Relaxed surfaces of NaSi2GeAs3 (C2/m)

Miller indices refer to the conventional cell with roughly a = 16.7 Å, b = 3.7 Å, c = 12.3 Å, beta = 122.0°. A slab's termination, or an adsorbate's site, needn't be the most stable one. Unless it was free, the lattice is the bulk crystal's, which may come from another functional.

A (001) slab (12 As, 4 Ge, 4 Na and 8 Si atoms), relaxed in r2SCAN+rVV10:
28
Lattice="3.6773 0 0 -1.8387 8.2746 0 0 0 33.9248" pbc="T T F"
Ge 0.004 2.553 7.19
Na 1.842 7.389 8.229
As 0.001 4.874 8.348
As 1.843 1.402 8.47
Si 1.84 4.634 9.824
Si 1.842 2.425 10.559
As 1.838 6.573 11.207
As 0.003 1.808 11.941
Si 0 5.964 12.569
Si 0.001 3.756 13.3
As -0.001 7.104 14.6
As 1.84 3.586 14.786
Na 0 1.123 15.46
Ge 1.838 5.926 15.817
Ge 1.84 0.87 18.108
Na 0 5.673 18.465
As 1.838 3.21 19.139
As 1.84 7.966 19.325
Si -0.001 3.039 20.625
Si 0 0.832 21.356
As -0.003 4.988 21.984
As 1.839 0.222 22.718
Si 1.835 4.37 23.366
Si 1.837 2.162 24.101
As 1.834 5.394 25.454
As -0.001 1.921 25.577
Na -0.003 7.682 25.696
Ge -0.004 4.243 26.735

A (20-1) slab (12 As, 4 Ge, 4 Na and 8 Si atoms), relaxed in r2SCAN+rVV10:
28
Lattice="3.6773 0 0 1.8387 10.8065 0 0 0 29.701" pbc="T T F"
As 3.677 4.095 7.286
Ge 1.839 5.441 8.247
As 1.839 0.885 8.446
Na 3.677 7.823 8.68
Si 3.677 2.348 8.827
Si 3.677 10.711 10.599
As 1.839 9.221 10.704
As 1.839 4.948 10.785
Si 3.677 3.456 10.878
Si 1.839 1.009 12.653
As 3.677 2.462 13.043
Na 3.677 5.904 13.19
Ge 1.839 8.584 13.175
As 3.677 9.994 14.115
As 1.839 5.342 15.586
Ge 3.677 6.751 16.526
Na 1.839 9.432 16.511
As 3.677 2.068 16.658
Si 1.839 3.52 17.048
Si 3.677 1.073 18.823
As 3.677 10.388 18.916
As 3.677 6.115 18.997
Si 1.839 4.625 19.102
Si 3.677 2.181 20.874
Na 1.839 7.513 21.021
As 1.839 3.645 21.255
Ge 3.677 9.895 21.454
As 3.677 0.434 22.415

A (100) slab (12 As, 4 Ge, 4 Na and 8 Si atoms), relaxed in r2SCAN+rVV10:
28
Lattice="3.6773 0 0 0 12.6797 0 0 0 26.4984" pbc="T T F"
As 1.839 8.11 7.405
As 0 11.459 7.489
Na 0 3.947 7.885
Si 0 9.247 8.36
Si 1.839 12.214 8.78
As 1.839 1.858 8.935
Ge 1.839 6.097 8.921
Ge 0 2.287 10.583
As 0 6.425 10.572
Si 0 8.759 10.65
Si 1.839 11.706 11.046
As 0 0.182 11.998
As 1.839 9.519 11.958
Na 1.839 4.474 12.071
Na 1.839 12.016 14.427
As 0 3.628 14.5
As 1.839 6.97 14.541
Si 1.839 4.784 15.452
Si 0 7.731 15.848
Ge 0 1.523 15.916
As 0 10.065 15.926
As 1.839 1.952 17.564
Ge 1.839 10.393 17.578
Si 1.839 4.276 17.718
Si 0 7.243 18.139
Na 0 12.543 18.613
As 0 5.031 19.009
As 1.839 8.38 19.093

A (31-2) slab (24 As, 8 Ge, 8 Na and 16 Si atoms), relaxed in r2SCAN+rVV10 with the first 22 atoms held:
56
Lattice="9.9446 0 0 -0.2106 10.9597 0 0 0 26.0665" pbc="T T F"
As 1.453 0.231 11.087
As 4.009 3.061 11.191
As 7.95 2.693 11.537
Na 0.918 3.656 11.474
As 9.688 7.61 11.541
Na 6.776 6.648 11.604
As 3.685 7.243 11.887
As 6.242 10.073 11.991
Si 3.113 1.259 12.446
Si 0.723 9.441 12.61
Ge 5.978 3.722 12.679
Ge 9.621 5.926 13.387
Si 4.932 0.207 13.456
Si 2.541 8.389 13.621
As 9.147 10.534 14.075
As 1.97 2.404 14.179
As 5.911 2.037 14.526
Na 8.823 3 14.463
As 7.649 6.954 14.529
Na 4.736 5.991 14.593
As 1.645 6.587 14.876
As 4.202 9.417 14.98
Si 5.748 10.139 7.315
As 3.942 0.58 7.976
Si 8.117 2.334 7.959
As 6.144 3.556 8.097
As 9.765 3.844 8.098
Ge 3.553 6.852 8.105
Na 2.788 3.77 8.309
As 8.017 0.034 8.541
As 1.719 8.369 8.541
Na 8.68 7.845 8.656
As 5.631 8.097 8.777
Si 5.154 1.896 9.498
Si 2.807 10.136 9.63
Ge 7.914 4.454 9.709
Ge 1.773 6.533 10.386
Si 6.96 0.869 10.482
Si 4.572 9.035 10.65
Si 1.082 0.612 15.416
Si 8.639 8.778 15.584
Ge 3.882 3.114 15.681
Ge 7.685 5.194 16.358
Si 2.637 10.471 16.437
Si 0.501 7.752 16.568
As 0.024 1.55 17.289
Na 6.919 1.802 17.411
As 3.935 1.279 17.526
As 7.582 9.613 17.526
Na 2.866 5.877 17.758
Ge 2.101 2.795 17.961
As 5.834 5.804 17.969
As 9.455 6.092 17.969
Si 7.482 7.314 18.107
As 1.712 9.068 18.091
Si 9.641 10.468 18.751

A (11-2) slab (24 As, 8 Ge, 8 Na and 16 Si atoms), relaxed in r2SCAN+rVV10 with the first 20 atoms held:
56
Lattice="8.4764 0 0 -0.2471 12.1303 0 0 0 27.512" pbc="T T F"
As 4.323 8.798 11.547
As 6.525 11.913 11.627
As 7.732 3.568 11.752
As 0.497 8.563 12.592
As 1.704 0.218 12.717
As 3.906 3.333 12.797
Na 6.354 7.133 13.305
Si 5.786 0.219 13.746
Si 3.653 1.158 13.709
Ge 6.216 3.943 13.704
Ge 1.216 6.499 13.808
Si 3.779 9.284 13.803
Si 1.645 10.223 13.766
Na 1.077 3.309 14.207
As 3.525 7.109 14.715
As 5.727 10.224 14.795
As 6.934 1.879 14.92
As 8.176 6.874 15.76
As 0.66 10.66 15.885
As 3.109 1.644 15.965
Si 4.722 0.87 7.581
Na 2.486 6.353 7.963
Ge 2.95 9.361 8.08
As 7.01 1.788 8.273
Si 6.633 4.114 8.372
As 8.049 5.866 8.377
As 5.036 10.684 8.362
As 2.901 1.694 9.177
As 4.735 4.883 9.495
As 1.218 10.315 9.464
Na 7.073 8.743 9.702
Si 6.566 1.915 10.588
Si 4.428 2.782 10.578
Ge 6.886 5.659 10.632
Ge 2.07 8.148 10.631
Si 4.572 10.958 10.644
Si 2.472 11.945 10.596
Na 1.788 4.907 11.063
Na 5.643 5.535 16.449
Ge 5.361 2.294 16.881
Ge 0.545 4.782 16.88
Si 3.003 7.66 16.934
Si 0.866 8.527 16.924
Si 4.712 10.628 16.916
Si 2.612 11.614 16.868
Na 0.359 1.699 17.81
As 6.214 0.127 18.048
As 2.697 5.559 18.017
As 4.531 8.748 18.335
As 7.859 4.576 19.135
Si 0.799 6.328 19.14
As 2.149 11.888 19.15
As 0.421 8.654 19.239
Ge 4.482 1.081 19.432
Na 4.945 4.089 19.549
Si 2.71 9.572 19.931

A (51-2) slab (30 As, 10 Ge, 10 Na and 20 Si atoms), relaxed in r2SCAN+rVV10 with the first 28 atoms held:
70
Lattice="10.9618 0 0 2.6583 12.0797 0 0 0 26.9953" pbc="T T F"
Si 2.432 2.499 11.337
As 5.198 9.454 11.361
Si 11.275 5.32 11.564
Ge 6.881 11.267 11.725
Na 5.488 6.432 11.81
As 8.405 2.953 12.097
As 13.226 11.892 12.206
As 2.053 6.748 12.33
As 4.217 3.608 12.439
Na 7.133 0.128 12.725
Ge 8.398 7.374 12.81
Si 1.346 1.241 12.972
Si 10.189 4.062 13.198
As 10.081 9.187 13.174
As 3.157 0.037 13.821
Si 3.049 5.162 13.797
Si 11.892 7.983 14.024
Ge 4.84 1.85 14.185
Na 6.105 9.095 14.27
As 9.021 5.616 14.557
As 11.185 2.475 14.665
As 2.67 9.411 14.79
As 4.833 6.271 14.898
Na 7.75 2.791 15.185
Ge 9.015 10.037 15.27
Si 1.963 3.904 15.432
As 10.698 11.85 15.634
Si 10.806 6.725 15.658
As 0.419 1.039 7.462
As 5.52 10.347 7.476
Si 12.158 11.45 7.673
Na 7.936 6.607 7.835
Si 3.93 8.778 8.09
As 8.992 3.861 8.2
As 5 6.816 8.364
Ge 7.079 2.412 8.504
Si 4.565 12 8.901
Si 10.714 2.574 9.108
As 12.896 9.511 9.144
Na 4.522 3.995 9.245
Ge 6.387 8.772 9.291
As 7.973 0.281 9.451
As 1.441 4.074 9.864
As 3.698 1.02 9.985
Na 9.45 9.65 10.24
Ge 7.723 4.618 10.351
Si 3.448 10.728 10.487
As 9.437 6.495 10.684
Si 9.57 1.406 10.753
Si 3.668 7.818 16.242
As 3.801 2.729 16.311
Si 12.448 10.576 16.508
Ge 5.515 4.606 16.645
Na 6.446 11.654 16.755
As 9.54 8.204 17.01
As 11.797 5.149 17.131
As 5.265 8.942 17.545
Ge 6.851 0.452 17.705
Na 8.716 5.229 17.751
Si 2.524 6.65 17.888
As 3 11.793 17.852
Si 11.331 9.303 18.094
Ge 6.159 6.812 18.491
As 8.238 2.408 18.632
As 4.246 5.363 18.795
Si 9.308 0.446 18.905
Na 5.302 2.616 19.16
Si 3.738 9.853 19.323
As 1.857 8.185 19.533
As 10.376 10.956 19.52

A (31-2) slab (24 As, 8 Ge, 8 Na and 16 Si atoms), relaxed in r2SCAN+rVV10 with the first 20 atoms held:
56
Lattice="9.9446 0 0 -0.2106 10.9597 0 0 0 26.7711" pbc="T T F"
Si 8.768 10.906 11.304
Ge 1.898 2.409 11.537
Si 6.588 8.128 11.468
Ge 5.542 4.614 12.245
Si 0.642 9.854 12.314
Si 8.406 7.077 12.479
As 5.068 9.222 12.933
As 7.835 1.092 13.037
Na 4.744 1.688 13.321
As 1.831 0.725 13.384
As 3.569 5.642 13.387
Na 0.657 4.679 13.451
As 7.51 5.275 13.734
As 0.122 8.105 13.838
Si 6.728 10.25 14.292
Ge 9.803 1.753 14.526
Si 4.548 7.472 14.457
Ge 3.502 3.957 15.234
Si 8.547 9.198 15.303
Si 6.366 6.42 15.467
As 2.106 9.272 7.091
As 8.593 7.185 7.309
As 1.147 7.017 7.681
Si 0.349 10.683 8.032
Ge 1.158 2.111 8.317
Na 4.637 8.572 8.601
Si 8.876 8.991 8.804
Ge 7.827 5.364 9.065
Si 2.189 10.345 9.367
As 3.422 1.441 9.738
Si 0.504 7.685 9.88
As 7.06 9.932 9.972
Na 6.583 2.42 10.123
As 5.722 6.309 10.267
As 9.609 2.058 10.384
Na 2.699 5.306 10.494
As 9.566 5.782 10.879
As 2.287 8.678 11.049
As 2.903 8.648 15.722
As 5.779 0.585 15.892
Na 2.702 1.06 16.277
As 5.736 4.309 16.387
As 9.623 0.057 16.504
Na 8.762 3.946 16.648
As 8.074 7.395 16.799
Si 4.686 9.641 16.891
As 1.978 4.926 17.033
Si 3.001 6.981 17.404
Ge 7.518 1.003 17.706
Si 6.258 8.336 17.967
Na 0.553 8.755 18.17
Ge 4.243 4.256 18.454
Si 4.841 6.644 18.739
As 4.043 10.31 19.09
As 6.541 10.141 19.462
As 3.084 8.055 19.68
